Relaxed surfaces of Rb3NaTe2 (Pmn21)

Miller indices refer to the conventional cell with roughly a = 5.5 Å, b = 9.5 Å, c = 10.3 Å. A slab's termination, or an adsorbate's site, needn't be the most stable one. Unless it was free, the lattice is the bulk crystal's, which may come from another functional.

A (010) slab (4 Na, 12 Rb and 8 Te atoms), relaxed in r2SCAN with the first 12 atoms held:
24
Lattice="5.4804 0 0 0 10.2734 0 0 0 33.4904" pbc="T T F"
Rb 0 1.852 12.429
Rb 0 5.93 13.555
Te 2.74 3.992 14.176
Te 0 9.129 14.813
Rb 2.74 0.793 15.433
Rb 2.74 6.989 16.559
Rb 0 3.21 16.931
Na 0 9.51 18.035
Te 2.74 1.088 18.944
Te 0 6.224 19.025
Na 2.74 4.373 19.934
Rb 2.74 8.346 21.038
Rb 0 3.005 8.33
Na 0 9.252 9.337
Te 2.74 0.976 9.776
Te 0 6.168 10.087
Na 2.74 4.606 10.923
Rb 2.74 8.307 12.025
Rb 0 1.764 21.545
Rb 0 5.832 22.501
Te 2.74 3.907 23.106
Te 0 9.028 24.032
Rb 2.74 0.927 24.878
Rb 2.74 6.912 25.198

A (010) slab (8 Na, 24 Rb and 16 Te atoms), relaxed in r2SCAN with the first 26 atoms held:
48
Lattice="10.2734 0 0 0 10.9608 0 0 0 33.8625" pbc="T T F"
Rb 8.346 2.74 12.429
Rb 8.346 8.221 12.429
Rb 1.852 0 12.801
Rb 1.852 5.48 12.801
Rb 5.93 0 13.928
Rb 5.93 5.48 13.928
Te 3.992 2.74 14.548
Te 3.992 8.221 14.548
Te 9.129 0 15.185
Te 9.129 5.48 15.185
Rb 0.793 2.74 15.805
Rb 0.793 8.221 15.805
Rb 6.989 2.74 16.931
Rb 6.989 8.221 16.931
Rb 3.21 0 17.303
Rb 3.21 5.48 17.303
Na 9.51 0 18.408
Na 9.51 5.48 18.408
Te 1.088 2.74 19.316
Te 1.088 8.221 19.316
Te 6.224 0 19.397
Te 6.224 5.48 19.397
Na 4.373 2.74 20.306
Na 4.373 8.221 20.306
Rb 8.346 2.74 21.411
Rb 8.346 8.221 21.411
Rb 7.37 8.221 8.241
Rb 2.881 5.515 8.592
Rb 2.881 10.926 8.592
Te 0.547 8.221 9.723
Na 9.305 0.232 9.776
Na 9.305 5.248 9.776
Te 0.996 2.74 10.128
Te 6.132 5.546 10.321
Te 6.132 10.896 10.321
Na 4.5 2.74 11.335
Na 4.679 8.221 11.469
Rb 1.818 0.087 21.866
Rb 1.818 5.393 21.866
Rb 5.849 5.738 23.177
Rb 5.849 10.703 23.177
Te 3.513 8.221 23.268
Te 4.157 2.74 23.365
Te 9.205 0.175 24.041
Te 9.205 5.306 24.041
Rb 1.16 2.74 25.167
Rb 0.557 8.221 25.236
Rb 7.14 2.74 25.501
